Relaxed point defects in Lu3Tl (P63/mmc)

Each is one defect in a periodic cell, named by the atoms that it adds and removes. Nearby atoms may have rearranged, and its site needn't be the most stable one. Unless it was free, the lattice is the bulk crystal's, which may come from another functional.

One Lu vacancy (Lu35Tl12, net moment 15.3 μB), relaxed in r2SCAN:
47
Lattice="0 0 11.0103 9.9939 5.77 0 -9.9939 5.77 0" pbc="T T T"
Lu -1.695 1.05 1.376
Lu 1.689 1.3 1.376
Lu -3.388 3.944 1.376
Tl -0.104 3.927 1.376
Tl 6.766 3.927 1.376
Tl -6.663 3.967 1.376
Lu -1.636 6.82 1.376
Lu 1.687 6.825 1.376
Lu 4.975 6.825 1.376
Lu -5.021 7.07 1.376
Lu 0.056 9.714 1.376
Lu 1.698 4.728 3.968
Lu 4.964 4.728 3.968
Tl -3.362 1.953 4.122
Lu -1.621 4.847 4.135
Lu 8.284 4.847 4.135
Lu -8.302 4.858 4.098
Lu -5.023 4.858 4.098
Tl 0.031 7.723 4.122
Tl 3.331 1.932 4.153
Lu -0.048 1.97 4.162
Lu -3.283 7.74 4.162
Lu 3.331 7.73 4.159
Lu -1.675 1.006 6.881
Tl -6.663 3.848 6.881
Lu -3.357 3.828 6.881
Lu 3.331 3.838 6.881
Tl 0.017 3.867 6.881
Tl 6.645 3.867 6.881
Lu -8.307 6.737 6.881
Lu -5.018 6.737 6.881
Lu 1.622 6.685 6.881
Lu 5.041 6.685 6.881
Lu -1.656 6.776 6.881
Lu 0.026 9.598 6.881
Tl 3.331 1.932 9.61
Tl -3.362 1.953 9.641
Lu -0.048 1.97 9.601
Lu -1.621 4.847 9.628
Lu 8.284 4.847 9.628
Lu -3.283 7.74 9.601
Tl 0.031 7.723 9.641
Lu 3.331 7.73 9.604
Lu -8.302 4.858 9.665
Lu -5.023 4.858 9.665
Lu 1.698 4.728 9.795
Lu 4.964 4.728 9.795

One Tl vacancy (Lu36Tl11, net moment 17.4 μB), relaxed in r2SCAN:
47
Lattice="0 0 11.0103 9.9939 5.77 0 -9.9939 5.77 0" pbc="T T T"
Tl -6.663 3.847 1.376
Lu -3.35 3.84 1.376
Lu 3.35 3.84 1.376
Tl 6.663 3.847 1.376
Lu -8.313 6.718 1.376
Lu -5.027 6.749 1.376
Lu 5.027 6.749 1.376
Lu 8.313 6.718 1.376
Lu -1.669 6.751 1.376
Lu 1.669 6.751 1.376
Lu 0 9.581 1.376
Tl -3.324 1.927 4.137
Lu 0 1.942 4.144
Tl 3.324 1.927 4.137
Lu -8.312 4.801 4.128
Lu -5.011 4.798 4.128
Lu -1.65 4.799 4.144
Lu 1.65 4.799 4.144
Lu 5.011 4.798 4.128
Lu 8.312 4.801 4.128
Lu -3.33 7.711 4.128
Tl 0 7.685 4.137
Lu 3.33 7.711 4.128
Lu -1.681 0.971 6.881
Lu 1.681 0.971 6.881
Tl -6.663 3.847 6.881
Lu -3.331 3.829 6.881
Tl 0 3.847 6.881
Lu 3.331 3.829 6.881
Tl 6.663 3.847 6.881
Lu -5.015 6.742 6.881
Lu -1.65 6.74 6.881
Lu 1.65 6.74 6.881
Lu 5.015 6.742 6.881
Lu 0 9.596 6.881
Tl -3.324 1.927 9.626
Lu 0 1.942 9.619
Tl 3.324 1.927 9.626
Lu -8.312 4.801 9.635
Lu -5.011 4.798 9.635
Lu -1.65 4.799 9.619
Lu 1.65 4.799 9.619
Lu 5.011 4.798 9.635
Lu 8.312 4.801 9.635
Lu -3.33 7.711 9.635
Tl 0 7.685 9.626
Lu 3.33 7.711 9.635
